Relaxed crystal structures

SrAg5 (P6/mmm), relaxed in r2SCAN:
{"group": "P6/mmm", "cell": {"a": 5.705, "c": 4.604}, "sites": [["Sr", "1a", 0, 0, 0], ["Ag", "2c", "1/3", "2/3", 0], ["Ag", "3g", 0.5, 0, 0.5]]}

SrRh3Pt2 (P6/mmm), relaxed in r2SCAN:
{"group": "P6/mmm", "cell": {"a": 5.374, "c": 4.298}, "sites": [["Sr", "1a", 0, 0, 0], ["Pt", "2c", "1/3", "2/3", 0], ["Rh", "3g", 0.5, 0, 0.5]]}

SrRh5 (P6/mmm), no spin, relaxed in r2SCAN:
{"group": "P6/mmm", "cell": {"a": 5.314, "c": 4.254}, "sites": [["Sr", "1a", 0, 0, 0], ["Rh", "2c", "1/3", "2/3", 0], ["Rh", "3g", 0.5, 0, 0.5]]}

SrRh3Ga2 (P6/mmm), relaxed in r2SCAN:
{"group": "P6/mmm", "cell": {"a": 5.688, "c": 3.779}, "sites": [["Sr", "1a", 0, 0, 0], ["Ga", "2c", "1/3", "2/3", 0], ["Rh", "3g", 0.5, 0, 0.5]]}

SrRh3Zn2 (P6/mmm), relaxed in r2SCAN:
{"group": "P6/mmm", "cell": {"a": 5.504, "c": 3.975}, "sites": [["Sr", "1a", 0, 0, 0], ["Zn", "2c", "1/3", "2/3", 0], ["Rh", "3g", 0.5, 0, 0.5]]}

Li2SrRh3 (P6/mmm), relaxed in r2SCAN:
{"group": "P6/mmm", "cell": {"a": 5.254, "c": 4.27}, "sites": [["Sr", "1a", 0, 0, 0], ["Li", "2c", "1/3", "2/3", 0], ["Rh", "3g", 0.5, 0, 0.5]]}

SrMg2Rh3 (P6/mmm), relaxed in r2SCAN:
{"group": "P6/mmm", "cell": {"a": 5.628, "c": 4.106}, "sites": [["Sr", "1a", 0, 0, 0], ["Mg", "2c", "1/3", "2/3", 0], ["Rh", "3g", 0.5, 0, 0.5]]}

Li2SrIr3 (P6/mmm), relaxed in r2SCAN:
{"group": "P6/mmm", "cell": {"a": 5.223, "c": 4.311}, "sites": [["Sr", "1a", 0, 0, 0], ["Li", "2c", "1/3", "2/3", 0], ["Ir", "3g", 0.5, 0, 0.5]]}

SrRh3Be2 (P6/mmm), relaxed in r2SCAN:
{"group": "P6/mmm", "cell": {"a": 5.647, "c": 3.198}, "sites": [["Sr", "1a", 0, 0, 0], ["Be", "2c", "1/3", "2/3", 0], ["Rh", "3g", 0.5, 0, 0.5]]}

SrRu3Ga2 (P6/mmm), relaxed in r2SCAN:
{"group": "P6/mmm", "cell": {"a": 5.497, "c": 4.077}, "sites": [["Sr", "1a", 0, 0, 0], ["Ga", "2c", "1/3", "2/3", 0], ["Ru", "3g", 0.5, 0, 0.5]]}

SrRh3Cd2 (P6/mmm), relaxed in r2SCAN:
{"group": "P6/mmm", "cell": {"a": 5.602, "c": 4.35}, "sites": [["Sr", "1a", 0, 0, 0], ["Cd", "2c", "1/3", "2/3", 0], ["Rh", "3g", 0.5, 0, 0.5]]}

Li2SrCa3 (P6/mmm), relaxed in r2SCAN:
{"group": "P6/mmm", "cell": {"a": 7.508, "c": 5.059}, "sites": [["Sr", "1a", 0, 0, 0], ["Li", "2c", "1/3", "2/3", 0], ["Ca", "3g", 0.5, 0, 0.5]]}

Li5Sr (P6/mmm), relaxed in r2SCAN:
{"group": "P6/mmm", "cell": {"a": 6.309, "c": 4.782}, "sites": [["Sr", "1a", 0, 0, 0], ["Li", "2c", "1/3", "2/3", 0], ["Li", "3g", 0.5, 0, 0.5]]}
